Relaxed structures from a DFT study of Y on Ni's site at the 1/2⟨110⟩ edge dislocation in Ni (Fm-3m)

They can include metastable forms and reference structures, such as a clean host or a free molecule. Learned potentials proposed many of the starting structures, and made any amorphous part.

The defect in the dipole's cell (Ni743Y, net moment 475.3 μB), relaxed in RPBE with the first 500 atoms held:
744
Lattice="39.1815 0 0 0.065 24.6281 2.177 0 0 8.7077" pbc="T T T"
Ni 5.108 1.244 0.644
Ni 7.734 1.296 0.631
Ni 10.379 1.299 0.629
Ni 13.014 1.258 0.639
Ni 28.683 6.847 0.636
Ni 23.668 6.92 0.636
Ni 26.174 6.865 0.636
Ni 31.193 6.863 0.636
Ni 33.701 6.915 0.635
Ni 21.172 7.009 0.636
Ni 36.202 7.001 0.634
Ni 18.698 7.128 0.649
Ni 38.684 7.111 0.64
Ni 31.269 0.728 0.726
Ni 33.866 0.796 0.716
Ni 36.464 0.9 0.699
Ni 39.068 1.021 0.682
Ni 2.495 1.144 0.663
Ni 15.633 1.165 0.658
Ni 1.95 7.242 0.672
Ni 16.267 7.271 0.694
Ni 4.35 7.377 0.751
Ni 13.881 7.39 0.792
Ni 6.726 7.414 0.866
Ni 9.112 7.386 0.933
Ni 11.504 7.396 0.901
Ni 17.029 3.124 1.344
Ni 3.725 3.226 1.322
Ni 14.4 3.247 1.309
Ni 6.372 3.305 1.284
Ni 9.052 3.316 1.261
Ni 11.738 3.307 1.273
Ni 24.807 2.797 1.403
Ni 27.382 2.752 1.409
Ni 29.956 2.751 1.409
Ni 32.53 2.794 1.404
Ni 22.227 2.881 1.39
Ni 35.106 2.874 1.392
Ni 19.637 2.994 1.37
Ni 37.691 2.981 1.375
Ni 1.107 3.103 1.352
Ni 29.931 8.911 1.356
Ni 32.411 8.943 1.363
Ni 34.887 9.013 1.372
Ni 37.35 9.117 1.386
Ni 0.614 9.246 1.412
Ni 17.6 9.268 1.424
Ni 34.765 15.207 1.408
Ni 3.046 9.382 1.454
Ni 15.171 9.404 1.471
Ni 5.475 9.473 1.51
Ni 12.743 9.474 1.529
Ni 37.196 15.342 1.452
Ni 0.458 15.472 1.48
Ni 2.919 15.581 1.495
Ni 5.393 15.655 1.505
Ni 7.874 15.692 1.512
Ni 10.355 15.694 1.513
Ni 12.835 15.663 1.506
Ni 7.901 9.487 1.557
Ni 10.321 9.48 1.565
Ni 7.706 5.32 1.839
Ni 10.4 5.315 1.826
Ni 4.979 5.29 1.928
Ni 13.115 5.297 1.888
Ni 18.449 5.08 2.047
Ni 2.304 5.186 2.016
Ni 15.824 5.208 1.991
Ni 26.131 4.813 2.101
Ni 28.675 4.793 2.104
Ni 31.219 4.811 2.102
Ni 23.583 4.872 2.093
Ni 33.765 4.868 2.095
Ni 21.026 4.964 2.076
Ni 36.318 4.956 2.081
Ni 38.884 5.065 2.058
Ni 33.618 11.035 2.101
Ni 36.073 11.129 2.122
Ni 38.519 11.255 2.146
Ni 6.521 23.87 2.143
Ni 9.123 23.899 2.14
Ni 11.729 23.88 2.143
Ni 1.777 11.389 2.175
Ni 4.22 11.498 2.208
Ni 13.998 11.509 2.219
Ni 6.668 11.551 2.242
Ni 35.863 17.345 2.189
Ni 38.304 17.478 2.225
Ni 1.602 17.592 2.234
Ni 4.101 17.68 2.233
Ni 6.608 17.737 2.232
Ni 11.627 17.743 2.233
Ni 9.118 17.758 2.233
Ni 32.679 23.351 2.227
Ni 35.293 23.446 2.207
Ni 37.903 23.568 2.189
Ni 1.325 23.69 2.171
Ni 3.924 23.797 2.155
Ni 14.329 23.814 2.152
Ni 9.111 11.559 2.261
Ni 11.552 11.55 2.251
Ni 1.19 1.083 2.85
Ni 16.941 1.103 2.846
Ni 3.801 1.199 2.83
Ni 14.324 1.217 2.825
Ni 6.419 1.277 2.813
Ni 9.055 1.302 2.806
Ni 11.7 1.285 2.81
Ni 29.938 6.85 2.813
Ni 24.92 6.888 2.813
Ni 27.428 6.852 2.813
Ni 32.447 6.885 2.813
Ni 22.418 6.961 2.812
Ni 34.953 6.954 2.812
Ni 19.931 7.065 2.817
Ni 37.446 7.053 2.812
Ni 0.732 7.174 2.829
Ni 17.476 7.196 2.843
Ni 34.812 13.142 2.85
Ni 32.568 0.757 2.899
Ni 35.164 0.845 2.885
Ni 37.765 0.959 2.868
Ni 3.156 7.313 2.882
Ni 15.07 7.342 2.914
Ni 37.253 13.266 2.881
Ni 0.512 13.399 2.909
Ni 2.961 13.516 2.931
Ni 5.305 19.762 2.947
Ni 7.85 19.805 2.942
Ni 10.393 19.809 2.942
Ni 12.938 19.773 2.947
Ni 5.539 7.412 2.986
Ni 12.693 7.405 3.028
Ni 5.42 13.593 2.951
Ni 7.882 13.627 2.967
Ni 10.342 13.628 2.97
Ni 12.802 13.6 2.956
Ni 36.792 19.465 3.01
Ni 0.195 19.583 2.977
Ni 2.755 19.685 2.958
Ni 7.917 7.398 3.088
Ni 10.31 7.385 3.107
Ni 34.149 19.347 3.078
Ni 7.709 3.316 3.446
Ni 10.396 3.313 3.439
Ni 38.988 3.041 3.541
Ni 18.335 3.058 3.535
Ni 2.413 3.166 3.515
Ni 15.718 3.189 3.505
Ni 5.044 3.275 3.48
Ni 13.074 3.287 3.467
Ni 31.171 8.923 3.536
Ni 33.65 8.973 3.544
Ni 28.669 2.746 3.586
Ni 23.518 2.835 3.574
Ni 26.095 2.769 3.584
Ni 31.243 2.767 3.585
Ni 33.817 2.83 3.576
Ni 20.934 2.935 3.558
Ni 36.397 2.925 3.561
Ni 36.121 9.061 3.555
Ni 38.576 9.179 3.574
Ni 1.832 9.315 3.608
Ni 16.385 9.34 3.623
Ni 35.98 15.273 3.609
Ni 38.416 15.409 3.645
Ni 3.975 21.765 3.647
Ni 6.55 21.832 3.638
Ni 11.697 21.841 3.638
Ni 14.274 21.78 3.647
Ni 9.123 21.859 3.636
Ni 4.26 9.437 3.658
Ni 13.957 9.45 3.677
Ni 6.689 9.487 3.714
Ni 9.111 9.482 3.743
Ni 11.531 9.481 3.729
Ni 1.686 15.53 3.666
Ni 4.155 15.623 3.677
Ni 6.633 15.678 3.686
Ni 9.115 15.697 3.69
Ni 11.595 15.683 3.687
Ni 35.373 21.423 3.711
Ni 37.983 21.548 3.684
Ni 1.394 21.666 3.663
Ni 9.055 5.318 4.001
Ni 11.751 5.312 4.023
Ni 6.346 5.315 4.052
Ni 14.48 5.262 4.12
Ni 19.742 5.019 4.241
Ni 37.598 5.008 4.248
Ni 0.997 5.125 4.218
Ni 17.145 5.144 4.201
Ni 3.63 5.245 4.156
Ni 24.858 4.838 4.275
Ni 27.404 4.798 4.28
Ni 29.947 4.797 4.28
Ni 32.491 4.835 4.277
Ni 22.306 4.915 4.263
Ni 35.04 4.909 4.266
Ni 32.387 11.005 4.269
Ni 34.847 11.077 4.288
Ni 37.297 11.19 4.31
Ni 0.557 11.322 4.337
Ni 34.66 17.274 4.329
Ni 2.625 23.747 4.339
Ni 5.222 23.839 4.325
Ni 15.63 23.765 4.337
Ni 7.821 23.89 4.318
Ni 10.426 23.895 4.318
Ni 13.029 23.852 4.323
Ni 2.998 11.449 4.368
Ni 5.444 11.532 4.402
Ni 12.774 11.536 4.413
Ni 15.22 11.467 4.377
Ni 7.89 11.559 4.431
Ni 10.331 11.557 4.436
Ni 37.078 17.414 4.389
Ni 0.359 17.538 4.409
Ni 2.849 17.64 4.411
Ni 5.354 17.713 4.409
Ni 12.881 17.723 4.41
Ni 7.863 17.752 4.409
Ni 10.373 17.755 4.41
Ni 33.986 23.393 4.394
Ni 36.598 23.506 4.375
Ni 39.206 23.63 4.357
Ni 39.068 1.021 5.036
Ni 2.495 1.144 5.017
Ni 5.109 1.244 4.998
Ni 15.633 1.165 5.012
Ni 7.734 1.296 4.985
Ni 10.379 1.299 4.983
Ni 13.014 1.258 4.993
Ni 28.683 6.847 4.99
Ni 23.668 6.92 4.989
Ni 26.174 6.865 4.99
Ni 31.193 6.863 4.99
Ni 33.701 6.915 4.989
Ni 21.172 7.009 4.99
Ni 36.202 7.001 4.988
Ni 18.698 7.128 5.003
Ni 38.684 7.111 4.994
Ni 1.95 7.242 5.026
Ni 16.267 7.271 5.048
Ni 33.589 13.097 5.01
Ni 36.033 13.2 5.043
Ni 31.269 0.728 5.08
Ni 33.866 0.796 5.069
Ni 36.464 0.9 5.053
Ni 4.35 7.376 5.105
Ni 13.881 7.39 5.146
Ni 38.473 13.333 5.073
Ni 1.735 13.461 5.097
Ni 4.189 13.56 5.118
Ni 6.651 13.615 5.137
Ni 9.112 13.63 5.148
Ni 11.572 13.618 5.142
Ni 14.032 13.571 5.123
Ni 1.477 19.636 5.143
Ni 4.031 19.727 5.128
Ni 6.578 19.788 5.12
Ni 9.122 19.812 5.119
Ni 11.665 19.796 5.121
Ni 6.726 7.414 5.22
Ni 35.48 19.403 5.214
Ni 38.089 19.525 5.168
Ni 9.112 7.386 5.287
Ni 11.504 7.395 5.255
Ni 6.372 3.305 5.638
Ni 9.051 3.316 5.615
Ni 11.738 3.307 5.626
Ni 22.227 2.881 5.744
Ni 35.106 2.874 5.746
Ni 19.637 2.994 5.724
Ni 37.691 2.981 5.728
Ni 1.107 3.103 5.706
Ni 17.029 3.124 5.698
Ni 3.725 3.226 5.675
Ni 14.4 3.247 5.663
Ni 29.931 8.911 5.71
Ni 32.411 8.943 5.716
Ni 34.887 9.013 5.726
Ni 37.35 9.117 5.739
Ni 24.807 2.797 5.757
Ni 27.382 2.752 5.762
Ni 29.956 2.751 5.763
Ni 32.53 2.794 5.758
Ni 0.614 9.246 5.765
Ni 17.6 9.268 5.778
Ni 3.046 9.382 5.808
Ni 15.171 9.404 5.825
Ni 34.765 15.207 5.761
Ni 37.196 15.342 5.806
Ni 0.458 15.472 5.834
Ni 2.919 15.581 5.849
Ni 0.1 21.609 5.85
Ni 2.686 21.719 5.832
Ni 5.263 21.803 5.819
Ni 12.985 21.815 5.818
Ni 7.837 21.851 5.813
Ni 10.41 21.855 5.814
Ni 5.475 9.473 5.864
Ni 7.901 9.487 5.911
Ni 10.321 9.48 5.919
Ni 12.743 9.474 5.883
Ni 5.393 15.655 5.858
Ni 7.874 15.692 5.866
Ni 10.355 15.694 5.867
Ni 12.835 15.663 5.86
Ni 34.06 21.365 5.905
Ni 36.681 21.485 5.874
Ni 7.706 5.32 6.193
Ni 10.4 5.315 6.18
Ni 13.115 5.297 6.241
Ni 15.824 5.208 6.345
Ni 4.98 5.29 6.282
Ni 23.583 4.872 6.447
Ni 33.765 4.868 6.449
Ni 21.026 4.964 6.43
Ni 36.318 4.956 6.435
Ni 18.449 5.08 6.401
Ni 38.884 5.065 6.412
Ni 2.304 5.186 6.37
Ni 26.131 4.813 6.455
Ni 28.675 4.793 6.458
Ni 31.219 4.811 6.456
Ni 33.618 11.035 6.455
Ni 36.073 11.129 6.476
Ni 38.519 11.255 6.5
Ni 1.777 11.389 6.529
Ni 35.863 17.345 6.543
Ni 37.903 23.568 6.542
Ni 1.325 23.69 6.525
Ni 3.924 23.797 6.508
Ni 14.329 23.814 6.506
Ni 6.521 23.87 6.497
Ni 9.123 23.899 6.494
Ni 11.729 23.88 6.496
Ni 4.22 11.498 6.562
Ni 13.998 11.509 6.572
Ni 6.668 11.551 6.596
Ni 9.111 11.559 6.614
Ni 11.552 11.55 6.605
Ni 38.304 17.478 6.579
Ni 1.602 17.592 6.588
Ni 4.101 17.68 6.587
Ni 6.608 17.737 6.586
Ni 11.627 17.743 6.587
Ni 9.118 17.758 6.587
Ni 32.679 23.351 6.581
Ni 35.293 23.446 6.561
Ni 35.164 0.845 7.239
Ni 37.765 0.959 7.222
Ni 1.19 1.083 7.204
Ni 16.941 1.103 7.2
Ni 3.801 1.199 7.184
Ni 14.324 1.217 7.179
Ni 6.419 1.277 7.167
Ni 9.056 1.302 7.16
Ni 11.699 1.285 7.164
Ni 29.938 6.85 7.167
Ni 24.92 6.888 7.167
Ni 27.428 6.852 7.167
Ni 32.447 6.885 7.167
Ni 22.418 6.961 7.166
Ni 34.953 6.954 7.166
Ni 19.931 7.065 7.171
Ni 37.446 7.053 7.167
Ni 0.732 7.174 7.183
Ni 17.476 7.196 7.197
Ni 3.156 7.313 7.236
Ni 34.812 13.142 7.204
Ni 37.253 13.266 7.235
Ni 32.568 0.757 7.253
Ni 15.07 7.342 7.268
Ni 5.539 7.412 7.34
Ni 0.512 13.399 7.263
Ni 2.961 13.516 7.285
Ni 5.42 13.593 7.305
Ni 7.882 13.627 7.321
Ni 10.342 13.628 7.324
Ni 12.802 13.6 7.31
Ni 0.195 19.583 7.331
Ni 2.755 19.685 7.312
Ni 5.305 19.762 7.3
Ni 7.85 19.805 7.296
Ni 10.393 19.809 7.296
Ni 12.938 19.773 7.301
Ni 7.917 7.398 7.442
Ni 12.694 7.405 7.382
Ni 34.149 19.347 7.432
Ni 36.792 19.465 7.364
Ni 10.31 7.385 7.461
Ni 5.044 3.275 7.834
Ni 7.709 3.316 7.8
Ni 10.396 3.314 7.793
Ni 13.074 3.287 7.821
Ni 28.669 2.746 7.94
Ni 23.518 2.835 7.928
Ni 26.095 2.769 7.938
Ni 31.243 2.767 7.939
Ni 33.817 2.83 7.93
Ni 20.934 2.935 7.912
Ni 36.397 2.925 7.915
Ni 38.988 3.041 7.895
Ni 18.335 3.058 7.889
Ni 2.413 3.167 7.869
Ni 15.718 3.19 7.859
Ni 31.171 8.923 7.89
Ni 33.65 8.973 7.898
Ni 36.121 9.061 7.909
Ni 38.576 9.179 7.928
Ni 1.832 9.315 7.962
Ni 16.385 9.34 7.977
Ni 4.26 9.437 8.012
Ni 13.957 9.45 8.031
Ni 35.98 15.273 7.963
Ni 38.416 15.409 7.999
Ni 1.686 15.53 8.02
Ni 4.155 15.623 8.031
Ni 6.633 15.678 8.04
Ni 9.115 15.697 8.045
Ni 11.595 15.683 8.042
Ni 37.984 21.548 8.038
Ni 1.394 21.666 8.017
Ni 3.975 21.765 8.001
Ni 6.55 21.832 7.992
Ni 11.697 21.841 7.992
Ni 14.274 21.78 8.001
Ni 9.123 21.859 7.99
Ni 6.689 9.487 8.068
Ni 9.111 9.482 8.098
Ni 11.531 9.481 8.083
Ni 35.373 21.423 8.065
Ni 6.346 5.315 8.406
Ni 9.054 5.318 8.355
Ni 11.751 5.312 8.377
Ni 3.63 5.245 8.51
Ni 14.48 5.262 8.474
Ni 24.858 4.838 8.629
Ni 27.404 4.798 8.634
Ni 29.947 4.797 8.635
Ni 32.491 4.835 8.631
Ni 22.306 4.915 8.617
Ni 35.04 4.909 8.62
Ni 19.742 5.019 8.595
Ni 37.598 5.008 8.602
Ni 0.997 5.125 8.572
Ni 17.145 5.144 8.556
Ni 32.387 11.005 8.623
Ni 34.847 11.077 8.642
Ni 37.297 11.19 8.664
Ni 0.557 11.322 8.691
Ni 2.998 11.449 8.722
Ni 15.22 11.467 8.731
Ni 34.66 17.274 8.683
Ni 37.078 17.414 8.743
Ni 33.986 23.393 8.749
Ni 36.598 23.506 8.729
Ni 39.206 23.63 8.711
Ni 2.625 23.747 8.694
Ni 5.222 23.839 8.679
Ni 15.63 23.765 8.691
Ni 7.821 23.89 8.672
Ni 10.426 23.895 8.672
Ni 13.029 23.852 8.677
Ni 5.444 11.532 8.757
Ni 12.774 11.536 8.767
Ni 7.89 11.559 8.785
Ni 10.331 11.557 8.79
Ni 0.359 17.538 8.763
Ni 2.85 17.64 8.765
Ni 5.354 17.713 8.763
Ni 12.881 17.723 8.764
Ni 7.863 17.752 8.763
Ni 10.373 17.755 8.764
Ni 33.589 13.097 9.364
Ni 36.033 13.2 9.397
Ni 38.473 13.333 9.427
Ni 1.735 13.461 9.452
Ni 4.189 13.56 9.472
Ni 6.651 13.615 9.491
Ni 9.112 13.63 9.502
Ni 11.572 13.618 9.496
Ni 14.032 13.571 9.477
Ni 38.089 19.525 9.522
Ni 1.477 19.636 9.497
Ni 4.031 19.727 9.482
Ni 6.578 19.788 9.475
Ni 9.121 19.812 9.473
Ni 11.665 19.796 9.475
Ni 35.48 19.403 9.569
Ni 36.681 21.485 10.228
Ni 0.1 21.609 10.204
Ni 2.686 21.719 10.186
Ni 5.263 21.803 10.173
Ni 12.985 21.815 10.173
Ni 7.837 21.851 10.168
Ni 10.41 21.855 10.168
Ni 34.06 21.365 10.259
Ni 26.068 0.742 0.723
Ni 28.68 0.72 0.732
Ni 23.461 0.808 0.713
Ni 20.854 0.916 0.699
Ni 18.248 1.038 0.678
Ni 25.09 15.075 1.334
Ni 32.343 15.123 1.349
Ni 24.971 8.941 1.366
Ni 27.451 8.908 1.357
Ni 22.498 9.013 1.377
Ni 20.038 9.122 1.394
Ni 22.597 15.135 1.39
Ni 20.174 15.314 1.437
Ni 17.743 15.476 1.47
Ni 15.295 15.592 1.491
Ni 28.768 17.217 1.929
Ni 26.431 17.171 1.957
Ni 31.118 17.191 1.986
Ni 23.774 11.03 2.107
Ni 26.236 10.979 2.087
Ni 28.695 10.971 2.075
Ni 31.156 10.985 2.083
Ni 21.319 11.122 2.13
Ni 33.478 17.214 2.102
Y 23.902 17.418 2.076
Ni 18.878 11.265 2.151
Ni 16.439 11.407 2.182
Ni 21.365 17.3 2.177
Ni 19.011 17.486 2.218
Ni 16.593 17.607 2.232
Ni 14.121 17.694 2.233
Ni 27.446 23.344 2.247
Ni 30.066 23.315 2.242
Ni 24.785 23.377 2.224
Ni 22.153 23.469 2.206
Ni 19.54 23.581 2.189
Ni 16.93 23.709 2.171
Ni 27.478 13.043 2.79
Ni 29.92 13.043 2.788
Ni 25.033 13.058 2.82
Ni 32.366 13.065 2.815
Ni 27.374 0.724 2.906
Ni 29.976 0.717 2.908
Ni 24.764 0.77 2.894
Ni 22.16 0.857 2.884
Ni 19.546 0.981 2.87
Ni 22.583 13.127 2.857
Ni 20.145 13.268 2.882
Ni 17.704 13.411 2.907
Ni 15.257 13.528 2.933
Ni 20.659 19.479 3.042
Ni 18.041 19.603 2.994
Ni 15.481 19.704 2.964
Ni 26.059 19.298 3.193
Ni 28.75 19.29 3.212
Ni 31.438 19.287 3.178
Ni 23.279 19.582 3.27
Ni 26.21 8.922 3.539
Ni 28.69 8.907 3.533
Ni 23.733 8.974 3.549
Ni 26.271 15.128 3.49
Ni 28.703 15.121 3.475
Ni 31.126 15.114 3.5
Ni 21.266 9.065 3.562
Ni 18.817 9.194 3.584
Ni 23.844 15.107 3.599
Ni 33.553 15.154 3.556
Ni 21.427 15.281 3.601
Ni 18.978 15.415 3.635
Ni 16.528 15.542 3.66
Ni 14.067 15.633 3.676
Ni 32.744 21.321 3.748
Ni 21.996 21.513 3.74
Ni 19.439 21.565 3.694
Ni 16.852 21.685 3.668
Ni 27.431 21.312 3.789
Ni 30.087 21.293 3.781
Ni 24.79 21.38 3.76
Ni 27.53 17.22 4.119
Ni 29.918 17.207 4.126
Ni 32.289 17.187 4.219
Ni 25.005 11.001 4.274
Ni 27.465 10.977 4.256
Ni 29.925 10.976 4.254
Ni 22.545 11.072 4.296
Ni 20.098 11.198 4.316
Ni 17.658 11.338 4.341
Ni 25.163 17.152 4.318
Ni 22.675 17.304 4.392
Ni 20.275 17.421 4.38
Ni 17.836 17.552 4.408
Ni 15.366 17.655 4.411
Ni 28.752 23.317 4.424
Ni 31.376 23.325 4.414
Ni 23.471 23.412 4.391
Ni 26.118 23.354 4.41
Ni 20.824 23.544 4.389
Ni 18.228 23.65 4.359
Ni 18.245 1.041 5.036
Ni 28.698 13.044 4.962
Ni 31.142 13.049 4.976
Ni 23.807 13.072 5.034
Ni 26.254 13.055 4.979
Ni 21.365 13.204 5.045
Ni 26.065 0.739 5.076
Ni 28.673 0.712 5.083
Ni 23.461 0.806 5.065
Ni 20.859 0.908 5.051
Ni 18.923 13.339 5.07
Ni 16.481 13.474 5.096
Ni 14.208 19.744 5.132
Ni 19.331 19.542 5.19
Ni 16.759 19.655 5.153
Ni 24.698 19.316 5.33
Ni 32.799 19.305 5.306
Ni 21.929 19.435 5.29
Ni 27.414 19.297 5.376
Ni 30.087 19.286 5.382
Ni 24.971 8.943 5.72
Ni 27.45 8.912 5.711
Ni 22.498 9.014 5.731
Ni 20.04 9.127 5.747
Ni 25.065 15.114 5.731
Ni 27.492 15.123 5.656
Ni 29.914 15.116 5.658
Ni 32.338 15.124 5.703
Ni 22.628 15.207 5.773
Ni 20.19 15.336 5.794
Ni 17.752 15.48 5.825
Ni 15.299 15.593 5.845
Ni 15.561 21.737 5.834
Ni 26.08 21.323 5.936
Ni 31.418 21.297 5.943
Ni 23.396 21.369 5.893
Ni 20.736 21.509 5.901
Ni 18.145 21.628 5.86
Ni 28.75 21.297 5.966
Ni 26.354 17.212 6.348
Ni 28.726 17.219 6.284
Ni 31.104 17.192 6.338
Ni 26.235 10.988 6.44
Ni 28.696 10.973 6.428
Ni 31.157 10.985 6.436
Ni 23.917 17.225 6.431
Ni 23.775 11.031 6.465
Ni 21.321 11.132 6.481
Ni 18.874 11.262 6.503
Ni 16.438 11.405 6.534
Ni 33.474 17.215 6.455
Ni 21.463 17.34 6.509
Ni 16.927 23.711 6.526
Ni 19.061 17.485 6.571
Ni 16.607 17.606 6.585
Ni 14.124 17.693 6.587
Ni 27.424 23.322 6.594
Ni 30.063 23.311 6.596
Ni 24.783 23.372 6.566
Ni 22.16 23.451 6.559
Ni 19.529 23.588 6.553
Ni 27.48 13.049 7.141
Ni 29.922 13.043 7.141
Ni 24.762 0.769 7.249
Ni 22.158 0.855 7.236
Ni 19.555 0.971 7.219
Ni 22.584 13.141 7.212
Ni 25.033 13.067 7.183
Ni 32.367 13.065 7.168
Ni 20.136 13.257 7.23
Ni 27.372 0.724 7.257
Ni 29.974 0.717 7.26
Ni 17.699 13.406 7.259
Ni 15.255 13.528 7.286
Ni 18.045 19.599 7.346
Ni 15.484 19.702 7.317
Ni 20.638 19.471 7.402
Ni 26.092 19.333 7.501
Ni 31.439 19.286 7.53
Ni 23.37 19.356 7.503
Ni 28.749 19.292 7.568
Ni 28.709 15.12 7.829
Ni 26.21 8.92 7.89
Ni 28.691 8.905 7.886
Ni 23.733 8.972 7.902
Ni 21.266 9.063 7.913
Ni 18.816 9.19 7.936
Ni 26.287 15.126 7.863
Ni 31.129 15.113 7.852
Ni 23.849 15.171 7.932
Ni 33.554 15.154 7.909
Ni 21.392 15.241 7.953
Ni 18.965 15.407 7.987
Ni 16.523 15.54 8.012
Ni 14.065 15.632 8.029
Ni 16.854 21.684 8.023
Ni 27.414 21.314 8.138
Ni 30.087 21.293 8.134
Ni 32.744 21.321 8.101
Ni 22.085 21.42 8.07
Ni 24.731 21.392 8.065
Ni 19.449 21.559 8.054
Ni 22.651 17.235 8.543
Ni 27.535 17.219 8.473
Ni 29.921 17.209 8.473
Ni 25.152 17.256 8.47
Ni 25.005 10.995 8.627
Ni 27.469 10.969 8.607
Ni 29.928 10.972 8.607
Ni 22.546 11.067 8.647
Ni 32.291 17.186 8.571
Ni 20.092 11.182 8.666
Ni 17.655 11.333 8.695
Ni 20.272 17.404 8.724
Ni 23.466 23.412 8.747
Ni 20.85 23.511 8.727
Ni 18.232 23.646 8.714
Ni 17.835 17.547 8.753
Ni 15.366 17.654 8.762
Ni 28.746 23.314 8.772
Ni 31.375 23.325 8.767
Ni 26.107 23.35 8.764
Ni 26.27 13.022 9.326
Ni 28.707 13.034 9.312
Ni 31.145 13.047 9.329
Ni 23.808 13.081 9.366
Ni 21.346 13.158 9.39
Ni 18.915 13.329 9.422
Ni 16.479 13.472 9.45
Ni 19.338 19.531 9.549
Ni 14.21 19.743 9.485
Ni 16.763 19.653 9.506
Ni 21.955 19.399 9.594
Ni 24.864 19.51 9.595
Ni 27.42 19.302 9.745
Ni 30.093 19.286 9.733
Ni 32.801 19.304 9.659
Ni 27.512 15.095 10.009
Ni 29.925 15.11 10.011
Ni 20.762 21.492 10.234
Ni 18.15 21.623 10.211
Ni 15.562 21.737 10.187
Ni 28.76 21.302 10.317
Ni 31.42 21.297 10.297
Ni 23.396 21.389 10.267
Ni 26.131 21.376 10.332
